Relaxed structures from a DFT study of interstitial F in amorphous In-Ga-Zn oxide (In:Ga:Zn = 2:1:3)

They can include metastable forms and reference structures, such as a clean host or a free molecule. Learned potentials proposed many of the starting structures, and made any amorphous part.

A periodic cell (FGa12In24O90Zn36, charge -1), relaxed in r2SCAN:
163
Lattice="12.5641 0 0 0 12.5641 0 0 0 12.5641" pbc="T T T"
In 9.704 1.544 0.096
Zn 8.059 8.316 0.094
O 8.509 10.184 0.141
Zn 5.449 7.104 0.224
O 2.744 2.051 0.312
O 3.761 4.905 0.414
O 0.875 6.885 0.427
O 10.29 5.559 0.527
Zn 4.066 9.821 0.487
In 0.295 8.86 0.744
O 0.611 0.333 0.822
O 5.741 2.266 0.809
O 6.603 5.593 0.81
O 3.875 11.953 0.809
Ga 0.873 2.164 0.906
Zn 2.635 6.367 0.876
O 3.831 7.929 0.951
O 11.488 2.504 1.127
Zn 1.919 11.573 1.143
O 8.61 3.109 1.161
O 6.642 8.306 1.463
Ga 11.568 12.29 1.463
O 11.652 10.43 1.645
In 5.239 4.176 1.684
F 9.066 7.614 1.741
O 9.779 0.228 1.82
O 6.909 11.778 1.848
Zn 8.796 11.137 1.852
Zn 6.588 1.176 2.106
Ga 10.394 6.215 2.266
O 11.465 7.835 2.34
Zn 6.438 9.932 2.449
O 1.575 8.753 2.706
O 4.497 10.007 2.739
Zn 4.129 12.004 2.723
O 1.106 2.682 2.819
Zn 11.727 3.399 2.841
In 7.185 6.662 2.813
O 2.404 6.027 2.87
Ga 8.458 3.557 3.005
O 11.842 5.297 3.07
O 8.92 5.456 3.086
O 5.122 6.324 3.071
In 3.715 7.874 3.081
Ga 10.91 9.434 3.066
O 2.19 11.829 3.094
In 0.592 6.908 3.223
O 6.681 4.107 3.266
O 11.843 0.241 3.445
Zn 2.215 4.193 3.441
O 9.19 9.957 3.365
O 7.872 1.677 3.468
O 4.063 3.534 3.53
Zn 9.941 1.136 3.573
O 5.278 0.604 3.713
O 10.128 3.054 3.936
In 1.128 0.837 4.178
In 1.58 10.087 4.296
Zn 5.348 4.906 4.443
O 11.911 9.986 4.539
O 6.76 10.495 4.49
Ga 4.53 2.068 4.566
In 7.354 12.521 4.563
O 7.138 7.784 4.679
Zn 4.809 10.226 4.689
Ga 8.363 9.165 4.895
O 9.897 7.871 5.011
O 3.346 8.888 4.981
O 9.412 12.508 5.032
Zn 11.206 11.754 5.085
O 0.323 7.38 5.243
O 2.881 1.546 5.309
O 1.615 4.835 5.415
O 1.342 11.627 5.636
O 0.045 2.242 5.832
Zn 10.856 3.222 5.794
O 7.858 5.275 5.754
O 5.747 2.535 5.862
Ga 9.371 6.331 5.895
Zn 11.506 8.583 5.906
O 4.952 5.741 6.044
Ga 0.132 5.771 6.044
Zn 1.784 2.988 6.216
O 10.907 5.249 6.3
In 7.596 3.386 6.376
O 4.463 11.093 6.406
Zn 3.181 5.525 6.573
In 6.534 6.934 6.64
O 8.458 9.991 6.586
O 7.272 0.066 6.665
Zn 3.015 12.5 6.658
O 9.42 2.538 6.906
Zn 9.387 0.461 7.017
O 11.314 12.332 6.974
In 6.551 10.697 7.137
In 3.678 9.185 7.184
Zn 6.051 1.268 7.424
O 8.583 7.245 7.363
O 5.708 8.748 7.449
O 1.606 9.277 7.358
Zn 12.38 1.358 7.604
O 2.856 3.835 7.591
O 11.425 9.354 7.641
In 0.324 11.011 7.558
O 1.553 0.233 7.912
O 0.433 6.2 7.857
O 3.182 7.057 7.93
O 4.347 0.754 8.079
O 6.983 2.771 8.332
Ga 1.43 7.685 8.265
In 9.383 9.206 8.307
O 12.167 3.669 8.616
O 6.252 5.981 8.713
In 11.106 5.517 8.807
In 3.924 2.552 8.916
Zn 1.403 4.293 8.895
O 9.249 0.732 9.026
O 9.126 4.834 9.043
O 6.411 11.311 9.195
In 9.039 2.761 9.315
O 3.812 10.005 9.27
In 8.159 6.717 9.445
O 10.391 7.513 9.421
Zn 6.466 4.227 9.508
O 12.188 1.091 9.573
In 4.218 6.161 9.612
O 7.717 8.75 9.607
Zn 4.567 12.007 9.596
O 0.19 10.791 9.714
Zn 1.491 0.655 9.806
Zn 11.808 8.994 9.804
O 9.717 10.744 9.832
O 2.146 2.539 9.949
Zn 8.117 12.001 9.9
O 1.136 8.176 10.015
In 5.761 9.268 9.999
Zn 11.002 12.253 10.005
O 4.606 4.098 10.111
O 2.273 5.451 10.268
Zn 12.134 2.805 10.412
In 2.059 10.18 10.454
O 2.85 12.214 10.731
O 11.757 5.596 10.819
O 4.979 1.254 10.857
O 5.056 7.492 10.908
O 7.43 3.419 11.025
O 10.247 2.918 11.126
Zn 0.865 6.513 11.109
O 8.466 6.741 11.548
Zn 10.514 6.992 11.537
In 2.772 3.76 11.583
O 7.733 0.54 11.714
Ga 6.489 1.953 11.706
O 11.325 8.798 11.79
O 5.477 10.316 11.8
Zn 10.19 10.418 11.79
O 10.782 12.306 12.047
Ga 3.678 0.687 12.102
O 0.672 3.461 12.057
Zn 11.494 4.25 12.429
Zn 6.894 11.401 12.43
In 8.329 4.792 12.488
O 1.932 9.994 12.541

A periodic cell (FGa12In24O90Zn36, charge -1), relaxed in HSE06:
163
Lattice="12.5641 0 0 0 12.5641 0 0 0 12.5641" pbc="T T T"
In 9.717 1.551 0.097
Zn 8.067 8.319 0.114
O 8.522 10.185 0.143
Zn 5.447 7.115 0.238
O 2.731 2.04 0.293
O 3.736 4.87 0.444
O 0.894 6.907 0.424
O 10.269 5.554 0.515
Zn 4.056 9.823 0.49
In 0.296 8.862 0.739
O 0.599 0.34 0.827
O 5.754 2.263 0.813
O 6.587 5.586 0.812
O 3.863 11.956 0.801
Ga 0.864 2.167 0.901
Zn 2.642 6.366 0.901
O 3.831 7.932 0.971
O 11.486 2.512 1.119
O 8.612 3.109 1.147
Zn 1.911 11.583 1.134
O 6.652 8.298 1.477
Ga 11.569 12.292 1.477
O 11.658 10.432 1.645
In 5.245 4.157 1.674
F 9.081 7.624 1.741
O 9.788 0.232 1.814
Zn 8.807 11.137 1.856
O 6.919 11.764 1.853
Zn 6.585 1.159 2.112
Ga 10.39 6.212 2.249
O 11.467 7.836 2.337
Zn 6.436 9.926 2.467
O 1.567 8.756 2.714
Zn 4.122 12 2.715
O 1.105 2.68 2.815
Zn 11.724 3.404 2.833
In 7.176 6.662 2.821
O 4.499 10.011 2.757
O 2.391 6.041 2.888
Ga 8.45 3.557 2.989
O 11.841 5.306 3.038
O 8.903 5.456 3.047
O 5.12 6.356 3.088
In 3.702 7.886 3.09
Ga 10.918 9.433 3.062
O 2.184 11.833 3.091
In 0.581 6.915 3.227
O 6.675 4.107 3.251
Zn 2.219 4.197 3.435
O 9.201 9.951 3.372
O 11.847 0.247 3.45
O 7.866 1.667 3.47
O 4.067 3.533 3.531
Zn 9.928 1.138 3.572
O 5.272 0.601 3.712
O 10.119 3.058 3.921
In 1.13 0.834 4.17
In 1.581 10.097 4.285
Zn 5.334 4.917 4.426
O 11.915 9.982 4.532
O 6.769 10.5 4.497
Ga 4.537 2.068 4.563
In 7.353 12.522 4.576
O 7.153 7.779 4.679
Zn 4.825 10.209 4.71
Ga 8.374 9.159 4.903
O 9.896 7.868 5.034
O 3.335 8.898 4.979
O 9.407 12.509 5.031
Zn 11.205 11.753 5.079
O 0.315 7.368 5.239
O 2.88 1.548 5.295
O 1.617 4.84 5.428
O 1.333 11.624 5.624
O 0.04 2.243 5.838
O 5.771 2.522 5.847
Zn 10.844 3.232 5.787
O 7.873 5.27 5.753
Ga 9.376 6.331 5.914
Zn 11.513 8.586 5.904
O 4.976 5.715 6.058
Ga 0.137 5.774 6.06
Zn 1.783 2.991 6.204
O 10.915 5.252 6.294
In 7.591 3.4 6.386
O 4.462 11.088 6.421
Zn 3.2 5.515 6.59
In 6.539 6.93 6.634
O 8.452 9.974 6.598
Zn 3.018 12.5 6.646
O 7.26 0.044 6.666
O 9.405 2.542 6.892
Zn 9.389 0.47 7.011
O 11.315 12.304 6.973
In 6.554 10.681 7.148
In 3.68 9.189 7.189
Zn 6.059 1.272 7.417
O 8.572 7.234 7.37
O 5.697 8.743 7.389
O 1.62 9.273 7.367
Zn 12.391 1.316 7.577
O 2.848 3.826 7.596
O 11.425 9.349 7.648
In 0.328 10.995 7.557
O 1.56 0.206 7.901
O 0.425 6.221 7.862
O 3.189 7.048 7.946
O 4.353 0.781 8.084
O 6.99 2.782 8.327
Ga 1.444 7.684 8.272
In 9.382 9.2 8.31
O 12.174 3.707 8.637
O 6.255 5.984 8.728
In 11.11 5.527 8.833
In 3.908 2.559 8.921
Zn 1.413 4.307 8.905
O 9.241 0.752 9.023
O 9.137 4.838 9.054
O 6.407 11.301 9.194
In 9.035 2.773 9.319
O 3.821 9.986 9.281
In 8.156 6.719 9.444
O 10.378 7.516 9.419
O 12.194 1.088 9.545
Zn 6.459 4.223 9.513
In 4.226 6.162 9.624
O 7.692 8.745 9.575
Zn 4.569 12.013 9.583
O 0.217 10.79 9.703
Zn 1.494 0.646 9.788
Zn 11.816 9.001 9.803
O 9.713 10.745 9.82
Zn 8.116 12.011 9.895
O 2.147 2.535 9.957
O 1.143 8.182 10.012
In 5.76 9.271 10.026
Zn 10.98 12.279 9.999
O 4.597 4.098 10.1
O 2.288 5.453 10.286
Zn 12.138 2.793 10.396
In 2.065 10.177 10.45
O 2.856 12.207 10.72
O 11.759 5.619 10.829
O 4.984 1.252 10.869
O 5.055 7.491 10.913
O 7.428 3.423 11.034
O 10.253 2.9 11.114
Zn 0.873 6.523 11.112
O 8.452 6.744 11.543
Zn 10.504 7 11.534
In 2.758 3.756 11.589
O 7.73 0.538 11.71
Ga 6.495 1.95 11.711
O 11.331 8.805 11.788
O 5.489 10.299 11.819
Zn 10.193 10.43 11.781
O 10.775 12.32 12.037
Ga 3.674 0.684 12.09
O 0.666 3.457 12.052
Zn 11.477 4.247 12.408
Zn 6.904 11.396 12.443
In 8.311 4.802 12.498
O 1.926 9.997 12.532
